Relaxed surfaces of ScTi3O9Cu3 (P3)

Miller indices refer to the conventional cell with roughly a = 5.2 Å, c = 8.1 Å. A slab's termination, or an adsorbate's site, needn't be the most stable one. Unless it was free, the lattice is the bulk crystal's, which may come from another functional.

A (10-10) slab (9 Cu, 27 O, 3 Sc and 9 Ti atoms), relaxed in r2SCAN with the first 16 atoms held:
48
Lattice="5.1968 0 0 0 7.9936 0 0 0 27.1791" pbc="T T F"
O 0.763 2.205 11.951
Cu 0.969 4.003 12.085
Ti 2.598 7.076 12.121
O 4.353 7.958 12.229
O 1.066 5.803 12.304
O 3.523 5.803 13.357
Cu 3.382 4.003 13.55
Sc 0 1.436 13.621
Ti 0 6.527 13.621
O 1.628 7.958 13.587
O 3.368 2.205 13.796
O 4.413 7.958 15.049
Ti 2.598 1.161 15.121
O 1.065 2.205 15.118
Cu 0.845 4.003 15.229
O 0.608 5.803 15.203
O 3.361 2.412 7.272
Cu 3.551 4.117 7.569
O 3.746 5.907 7.688
O 1.678 7.734 7.807
Ti 0.064 6.95 8.071
Sc 2.646 1.45 8.682
O 0.903 5.662 9.05
O 0.794 2.064 9.209
Cu 0.708 3.867 9.166
Ti 2.624 6.494 9.206
O 4.213 7.918 9.187
O 3.594 2.136 10.45
O 1.855 7.818 10.535
Ti 5.156 1.23 10.614
Cu 3.447 3.931 10.626
O 3.282 5.733 10.705
O 3.37 2.241 16.471
Cu 3.558 4.053 16.646
Ti 0.074 7.011 16.565
O 1.719 0.064 16.671
O 3.672 5.865 16.892
O 0.964 5.831 17.877
Cu 0.757 4.042 18.015
O 4.256 7.972 18.123
Sc 2.691 1.471 18.167
O 0.85 2.273 18.382
Ti 2.642 6.472 18.379
Ti 0.112 0.927 19.303
O 1.73 0.027 19.41
O 3.218 5.5 19.693
Cu 3.612 3.767 19.761
O 3.885 1.972 19.869

A (2-1-11) slab (15 Cu, 45 O, 5 Sc and 15 Ti atoms), relaxed in r2SCAN with the first 32 atoms held:
80
Lattice="9.0011 0 0 4.5005 8.4053 0 0 0 28.6489" pbc="T T F"
O 1.671 0.254 12.386
O 4.326 0.252 12.392
O 4.535 6.261 12.516
O 10.394 6.222 12.636
O 7.505 0.161 12.673
O 7.574 6.204 12.693
Cu 7.394 1.939 13.02
Cu 4.572 1.958 12.961
Ti 9.001 4.601 12.996
Cu 1.536 1.901 13.138
Ti 6.001 5.123 13.166
O 7.42 3.724 13.35
O 4.765 3.626 13.652
O 10.318 3.583 13.786
Ti 12.001 7.1 13.809
Sc 9.001 7.361 13.894
O 4.326 7.854 14.863
O 10.672 7.856 14.857
O 9.036 5.458 14.987
O 5.893 5.419 15.107
O 7.505 7.763 15.144
O 3.073 5.401 15.164
Cu 9.073 1.155 15.432
Cu 2.893 1.136 15.491
Ti 4.501 3.797 15.467
Cu 6.036 1.097 15.609
Ti 10.501 4.32 15.637
O 2.919 2.921 15.821
O 9.265 2.823 16.123
O 5.818 2.779 16.257
Ti 7.501 6.297 16.28
Sc 4.501 6.558 16.365
O 6.183 0.999 7.86
Cu 5.771 2.815 8.202
O 5.291 4.516 8.612
Sc 4.644 0.312 9.132
Ti 7.405 0.419 9.2
O 8.891 1.144 9.87
O 12.158 7.098 9.915
O 9.278 6.947 9.978
O 3.079 0.916 10.067
Ti 4.866 5.326 10.108
O 6.142 0.861 10.396
Cu 3.041 2.75 10.405
O 3.013 4.617 10.434
O 5.986 6.932 10.365
Cu 9.214 2.759 10.588
Ti 10.607 5.894 10.815
Cu 5.967 2.598 10.884
O 9.405 4.465 11.125
O 5.864 4.36 11.298
Ti 7.427 7.835 11.384
Sc 4.536 8.021 11.441
O 4.523 4.672 17.323
O 6.152 7.045 17.306
O 10.35 4.739 17.459
O 8.713 6.976 17.49
O 7.499 4.623 17.676
Ti 8.796 3.14 17.915
O 12.24 7.03 17.878
Cu 1.676 0.326 17.992
Cu 4.46 0.304 18.04
Cu 7.349 0.376 18.041
Ti 5.823 3.562 18.125
O 7.373 2.148 18.316
O 1.356 2.035 18.524
O 4.65 2.031 18.62
Ti 11.445 5.601 18.683
Sc 8.336 5.861 19.289
O 9.148 3.887 19.792
O 3.004 4.17 19.757
O 10.317 6.43 19.791
O 5.736 3.897 19.896
Ti 1.717 2.939 20.044
Ti 4.684 2.447 20.434
O 7.215 6.856 20.354
Cu 10.18 8.133 20.427
Cu 2.824 0.174 20.655
O 2.865 1.955 21.141
O 5.739 1.338 21.228

A (10-11) slab (9 Cu, 27 O, 3 Sc and 9 Ti atoms), relaxed in r2SCAN with the first 17 atoms held:
48
Lattice="5.1968 0 0 2.5984 9.1734 0 0 0 27.3423" pbc="T T F"
O 4.226 4.743 11.698
O 3.206 2.073 12.049
Cu 3.568 8.999 12.371
Sc 2.598 6.009 12.45
O 1.814 4.026 12.972
O 5.967 6.593 12.98
O 1.066 1.287 13.445
Ti 5.197 5.034 13.623
Cu 5.98 8.281 13.647
Ti 2.598 2.486 13.91
O 3.664 5.945 14.131
O 3.523 0.77 14.362
O 4.353 3.202 14.436
Ti 5.197 1.272 14.948
Cu 3.444 7.457 15.11
O 5.96 5.29 15.293
O 1.628 2.535 15.62
O 3.375 0.541 7.51
Sc 5.273 8.256 8.402
Cu 3.597 1.928 8.594
O 3.43 8.718 8.895
O 4.435 6.183 9.094
O 3.768 3.521 9.492
Cu 0.81 1.29 9.558
Ti 2.798 7.23 9.836
O 1.006 3.038 10.149
Ti 5.127 4.76 10.094
O 6.363 8.113 10.072
O 1.811 5.442 10.443
Ti 2.605 3.436 10.979
Cu 3.516 0.5 11.091
O 3.516 7.492 11.415
O 3.288 9.074 15.866
Cu 6.242 6.755 16.295
Sc 5.136 3.833 16.49
O 4.381 1.876 16.789
O 6.344 8.292 17.212
Ti 2.499 2.591 17.381
O 3.478 4.283 17.39
Cu 3.455 6.064 17.836
Ti 5.264 0.246 17.87
O 1.167 3.687 18.063
O 1.8 1.105 18.198
O 3.62 7.83 18.322
Cu 6.181 5.354 18.79
Ti 5.434 8.352 18.809
O 4.205 0.44 19.275
O 5.894 6.896 19.649

A (01-11) slab (18 Cu, 54 O, 6 Sc and 18 Ti atoms), relaxed in r2SCAN with the first 34 atoms held:
96
Lattice="9.5343 0 0 2.8325 10.0001 0 0 0 26.665" pbc="T T F"
Cu 6.649 2.703 11.372
Cu 8.066 7.703 11.372
O 9.695 4.724 11.929
O 11.111 9.724 11.929
O 2.375 2.905 12.202
O 3.791 7.905 12.202
O 5.262 3.111 12.468
Ti 2.064 4.817 12.541
O 6.678 8.111 12.468
Ti 3.48 9.817 12.541
Sc 4.037 1.557 12.693
Sc 5.453 6.557 12.693
Cu 8.133 4.919 12.835
Cu 9.549 9.92 12.835
O 9.618 1.569 13.325
O 11.034 6.569 13.325
O 2.343 0.345 13.385
O 3.759 5.345 13.385
O 5.097 0.15 13.62
O 6.513 5.15 13.62
Cu 8.032 2.119 14.017
Cu 9.448 7.119 14.017
Ti 1.603 2.247 14.117
Ti 5.223 3.922 14.135
Ti 3.019 7.247 14.117
Ti 6.639 8.922 14.135
O 1.327 4.064 14.242
O 2.743 9.064 14.242
O 3.69 2.47 14.659
O 5.106 7.47 14.659
O 6.517 2.762 14.782
O 7.933 7.762 14.782
Cu 9.482 4.602 15.293
Cu 10.898 9.602 15.293
O 7.077 2.934 7.845
O 8.326 7.642 7.903
Cu 5.652 5.601 8.145
O 9.12 0.99 8.433
O 10.558 6.019 8.413
O 3.889 6.217 8.428
O 2.44 1.169 8.469
Cu 5.482 3.157 8.663
Sc 2.61 4.765 8.701
Ti 8.543 2.742 8.805
Ti 9.837 7.714 8.777
Cu 6.784 7.871 8.789
Sc 4.019 9.741 8.753
O 3.784 3.271 9.344
O 1.006 3.461 9.348
O 9.63 9.61 9.345
O 2.437 8.426 9.439
O 8.223 4.633 9.491
O 5.145 8.242 9.49
Ti 2.528 2.045 9.995
Cu 5.252 0.179 10.108
Ti 3.835 7.088 10.127
Ti 8.349 0.168 10.15
Ti 9.812 5.185 10.162
Cu 6.692 5.213 10.258
O 8.016 2.046 10.422
O 9.456 7.056 10.445
O 0.931 0.466 10.714
O 2.372 5.489 10.684
O 3.782 0.947 10.806
O 5.134 5.925 10.843
O 1.416 1.747 15.896
O 2.918 6.732 15.863
O 5.04 4.958 16.052
O 6.621 9.805 16.084
O 8.084 4.501 16.435
Ti 4.845 6.961 16.503
O 9.587 9.651 16.507
Ti 3.27 2.021 16.601
Cu 10.824 6.475 16.666
Sc 8.269 8.098 16.677
Sc 6.854 2.929 16.784
Cu 9.454 1.599 16.964
O 4.961 2.447 17.229
O 6.511 7.215 17.332
O 4.445 8.656 17.26
O 2.788 3.653 17.397
O 9.254 6.691 17.591
Ti 4.553 4.423 17.724
Cu 2.801 9.224 17.754
Ti 6.113 9.416 17.775
O 7.861 1.597 17.945
Cu 1.182 4.066 18.139
Ti 8.058 5.277 18.09
O 2.77 1.037 18.178
O 3.969 6.066 18.249
Ti 9.761 9.987 18.276
O 6.348 4.367 18.361
O 7.964 9.351 18.468
Cu 2.471 7.108 18.751
O 10.922 8.76 18.904
O 9.172 4.359 19.038

A (10-10) slab (27 Cu, 81 O, 9 Sc and 27 Ti atoms), relaxed in r2SCAN with the first 63 atoms held:
144
Lattice="7.9936 0 0 0 15.5903 0 0 0 28.5817" pbc="T T F"
Ti 1.161 0 12.023
O 2.205 1.533 12.02
O 7.958 3.382 11.951
Ti 1.161 5.197 12.023
O 2.205 6.73 12.02
O 7.958 8.579 11.951
Ti 1.161 10.394 12.023
O 2.205 11.927 12.02
O 7.958 13.776 11.951
Cu 4.003 1.753 12.131
O 5.803 1.991 12.105
Cu 4.003 6.95 12.131
O 5.803 7.187 12.105
Cu 4.003 12.147 12.131
O 5.803 12.384 12.105
O 2.205 4.434 13.353
O 2.205 9.63 13.353
O 2.205 14.827 13.353
Ti 7.076 2.598 13.524
Cu 4.003 4.227 13.488
Ti 7.076 7.795 13.524
Cu 4.003 9.424 13.488
Ti 7.076 12.992 13.524
Cu 4.003 14.621 13.488
O 7.958 0.844 13.631
O 7.958 6.041 13.631
O 7.958 11.238 13.631
O 5.803 4.131 13.707
O 5.803 9.328 13.707
O 5.803 14.525 13.707
O 5.803 1.673 14.76
O 5.803 6.87 14.76
O 5.803 12.067 14.76
Sc 1.436 0 15.024
Ti 6.527 0 15.024
Cu 4.003 1.815 14.952
O 7.958 3.569 14.989
Sc 1.436 5.197 15.024
Ti 6.527 5.197 15.024
Cu 4.003 7.011 14.952
O 7.958 8.765 14.989
Sc 1.436 10.394 15.024
Ti 6.527 10.394 15.024
Cu 4.003 12.208 14.952
O 7.958 13.962 14.989
O 2.205 1.828 15.198
O 2.205 7.025 15.198
O 2.205 12.222 15.198
O 7.958 0.784 16.451
Ti 1.161 2.598 16.524
O 2.205 4.131 16.52
O 7.958 5.981 16.451
Ti 1.161 7.795 16.524
O 2.205 9.328 16.52
O 7.958 11.178 16.451
Ti 1.161 12.992 16.524
O 2.205 14.525 16.52
Cu 4.003 4.351 16.631
O 5.803 4.589 16.605
Cu 4.003 9.548 16.631
O 5.803 9.786 16.605
Cu 4.003 14.745 16.631
O 5.803 14.982 16.605
O 1.985 3.135 6.551
Cu 3.686 3.677 7.053
O 5.388 4.199 7.48
O 7.931 0.729 7.616
Ti 0.994 2.299 7.698
Ti 6.485 4.779 8.662
O 2.521 6.962 8.808
O 2.541 12.244 8.846
O 2.231 1.778 8.921
O 7.928 3.386 8.94
O 6.041 6.586 8.951
Cu 4.228 6.729 8.971
Cu 4.024 1.649 9.087
O 6.048 11.794 9.095
Cu 4.241 11.96 9.072
Ti 7.222 15.582 9.104
O 5.815 1.465 9.213
O 7.826 8.648 9.27
O 7.922 13.9 9.322
Ti 6.976 10.221 9.629
O 5.692 14.603 10.003
O 5.731 4.161 10.244
Sc 1.556 7.691 10.225
Sc 1.556 12.905 10.266
Cu 3.945 4.489 10.417
Cu 3.945 14.791 10.395
O 7.964 1.002 10.545
Ti 6.531 2.497 10.536
Ti 6.7 7.497 10.507
O 5.704 9.34 10.489
Ti 6.555 13.048 10.49
Sc 1.459 2.628 10.57
Cu 3.929 9.626 10.619
O 2.156 4.434 10.653
O 0.013 6.195 10.671
O 2.128 9.597 10.671
O 7.98 11.36 10.671
O 2.172 14.828 10.707
O 2.209 12.099 17.825
Cu 4.056 12.1 17.817
O 2.163 1.784 17.906
Ti 7.048 5.076 17.911
Ti 6.836 0.297 17.953
Cu 3.982 1.794 17.979
O 5.74 6.751 18.01
Cu 3.94 6.873 17.954
O 2.148 7.111 17.988
Ti 6.977 10.45 18.021
O 0.046 3.519 18.078
O 5.789 1.763 18.216
O 5.836 12.065 18.227
O 0.151 14.14 18.296
O 0.006 8.744 18.371
O 5.776 14.694 19.212
O 5.878 4.334 19.331
O 5.806 9.513 19.269
Ti 6.896 13.219 19.311
Cu 4.077 4.478 19.359
O 7.918 6.263 19.422
Ti 6.37 7.71 19.375
O 7.904 11.5 19.405
O 7.888 1.013 19.458
Cu 4.033 14.333 19.496
Sc 1.532 8.064 19.583
Cu 4.04 9.628 19.575
Sc 1.481 2.38 19.675
O 2.314 4.299 19.678
Sc 1.834 11.74 19.694
Ti 6.54 2.668 19.849
Ti 1.061 14.953 20.044
O 2.324 9.84 20.084
O 2.424 13.707 20.069
Ti 0.996 5.185 20.478
O 2.102 0.771 20.775
Cu 3.857 1.239 20.844
O 0.106 3.554 20.824
O 7.855 13.921 20.847
Cu 3.838 6.881 20.93
O 5.609 7.224 20.885
O 5.466 2.007 21.016
O 1.99 6.653 21.083
